Relaxed structures from a DFT study of CCHCHCCHCHC adsorbed on Rh(211)

They can include metastable forms and reference structures, such as a clean host or a free molecule. Learned potentials proposed many of the starting structures, and made any amorphous part.

A slab (C7H4Rh72), relaxed in rev-vdW-DF2 with the first 36 atoms held:
83
Lattice="10.4379 0 0 -2.0876 10.227 0 0 0 25" pbc="T T F"
Rh 9.394 0.852 6
Rh 7.307 2.557 6
Rh 5.219 4.261 6
Rh 3.131 5.966 6
Rh 1.044 7.67 6
Rh -1.044 9.375 6
Rh 3.479 0 6.778
Rh 1.392 1.704 6.778
Rh -0.696 3.409 6.778
Rh 7.654 5.114 6.778
Rh 5.567 6.818 6.778
Rh 3.479 8.523 6.778
Rh 5.915 0.852 7.556
Rh 3.827 2.557 7.556
Rh 1.74 4.261 7.556
Rh -0.348 5.966 7.556
Rh 8.002 7.67 7.556
Rh 5.915 9.375 7.556
Rh 0 0 8.334
Rh 8.35 1.704 8.334
Rh 6.263 3.409 8.334
Rh 4.175 5.114 8.334
Rh 2.088 6.818 8.334
Rh 0 8.523 8.334
Rh 2.436 0.852 9.112
Rh 0.348 2.557 9.112
Rh 8.698 4.261 9.112
Rh 6.611 5.966 9.112
Rh 4.523 7.67 9.112
Rh 2.436 9.375 9.112
Rh 6.959 0 9.89
Rh 4.871 1.704 9.89
Rh 2.783 3.409 9.89
Rh 0.696 5.114 9.89
Rh -1.392 6.818 9.89
Rh 6.959 8.523 9.89
Rh 9.375 0.846 10.644
Rh 7.305 2.536 10.643
Rh 5.206 4.267 10.629
Rh 3.125 5.965 10.641
Rh 1.045 7.663 10.641
Rh -1.035 9.363 10.629
Rh 1.385 1.702 11.399
Rh 7.654 5.107 11.399
Rh 5.559 6.79 11.422
Rh 3.463 8.501 11.427
Rh 1.366 10.213 11.422
Rh 9.709 3.368 11.455
Rh 5.903 0.848 12.182
Rh 3.815 2.549 12.191
Rh 1.743 4.262 12.167
Rh -0.347 5.969 12.167
Rh 7.998 7.655 12.191
Rh 5.913 9.362 12.182
Rh 6.228 3.387 12.92
Rh 8.336 10.188 12.921
Rh 4.142 5.12 13.019
Rh 2.086 6.815 13.032
Rh 0.014 8.491 13.02
Rh 8.352 1.706 13.2
Rh 4.54 7.622 13.725
Rh 2.386 9.381 13.725
Rh 2.446 0.812 13.839
Rh 0.357 2.572 13.814
Rh 8.713 4.272 13.813
Rh 6.57 5.964 13.84
Rh 2.797 3.439 14.431
Rh 0.676 5.088 14.421
Rh -1.364 6.835 14.431
Rh 4.76 10.089 14.429
Rh 4.91 1.773 14.519
Rh 7.018 8.57 14.518
C 0.593 0.772 14.633
C 6.903 4.139 14.633
C 8.053 1.332 15.191
C 10.239 0.025 15.596
C 6.335 3.212 15.598
C 8.87 0.35 15.891
C 6.931 1.937 15.893
H 5.665 3.635 16.358
H -1.737 9.68 16.354
H 8.517 0.048 16.885
H 6.706 1.531 16.888

A slab (C7H4Rh72), relaxed in rev-vdW-DF2 with the first 36 atoms held:
83
Lattice="10.4379 0 0 -2.0876 10.227 0 0 0 25" pbc="T T F"
Rh 9.394 0.852 6
Rh 7.307 2.557 6
Rh 5.219 4.261 6
Rh 3.131 5.966 6
Rh 1.044 7.67 6
Rh -1.044 9.375 6
Rh 3.479 0 6.778
Rh 1.392 1.704 6.778
Rh -0.696 3.409 6.778
Rh 7.654 5.114 6.778
Rh 5.567 6.818 6.778
Rh 3.479 8.523 6.778
Rh 5.915 0.852 7.556
Rh 3.827 2.557 7.556
Rh 1.74 4.261 7.556
Rh -0.348 5.966 7.556
Rh 8.002 7.67 7.556
Rh 5.915 9.375 7.556
Rh 0 0 8.334
Rh 8.35 1.704 8.334
Rh 6.263 3.409 8.334
Rh 4.175 5.114 8.334
Rh 2.088 6.818 8.334
Rh 0 8.523 8.334
Rh 2.436 0.852 9.112
Rh 0.348 2.557 9.112
Rh 8.698 4.261 9.112
Rh 6.611 5.966 9.112
Rh 4.523 7.67 9.112
Rh 2.436 9.375 9.112
Rh 6.959 0 9.89
Rh 4.871 1.704 9.89
Rh 2.783 3.409 9.89
Rh 0.696 5.114 9.89
Rh -1.392 6.818 9.89
Rh 6.959 8.523 9.89
Rh 5.196 4.274 10.614
Rh 3.121 5.964 10.642
Rh 1.047 7.665 10.628
Rh -1.045 9.359 10.628
Rh 9.368 0.851 10.66
Rh 7.302 2.54 10.655
Rh 1.379 1.7 11.392
Rh 7.644 5.095 11.401
Rh 5.55 6.802 11.4
Rh 3.461 8.509 11.415
Rh 1.366 10.212 11.405
Rh 9.709 3.368 11.466
Rh 5.916 0.828 12.196
Rh 3.83 2.554 12.179
Rh 1.741 4.253 12.174
Rh -0.338 5.956 12.162
Rh 8.008 7.668 12.174
Rh 5.918 9.381 12.21
Rh 8.333 10.19 12.933
Rh 6.214 3.422 12.961
Rh 4.188 5.111 13.023
Rh 2.084 6.797 13.023
Rh 0.007 8.48 12.99
Rh 8.329 1.698 13.503
Rh 6.594 6.038 13.718
Rh 4.505 7.614 13.696
Rh 2.347 9.341 13.706
Rh 2.475 0.813 13.787
Rh 0.382 2.542 13.835
Rh 8.674 4.316 13.848
Rh 2.811 3.431 14.424
Rh 0.666 5.067 14.419
Rh 9.04 6.8 14.415
Rh 4.879 1.696 14.48
Rh 7.046 8.546 14.534
Rh 4.706 10.002 14.506
C 0.694 0.734 14.632
C 7.28 3.117 14.553
C 8.23 0.898 15.412
C -1.995 10.091 15.614
C 6.526 2.606 15.684
C 7.078 10.194 16.006
C 7.089 1.371 16.153
H -1.32 9.496 16.24
H 5.998 3.291 16.357
H 6.807 9.801 16.994
H 6.857 0.983 17.151
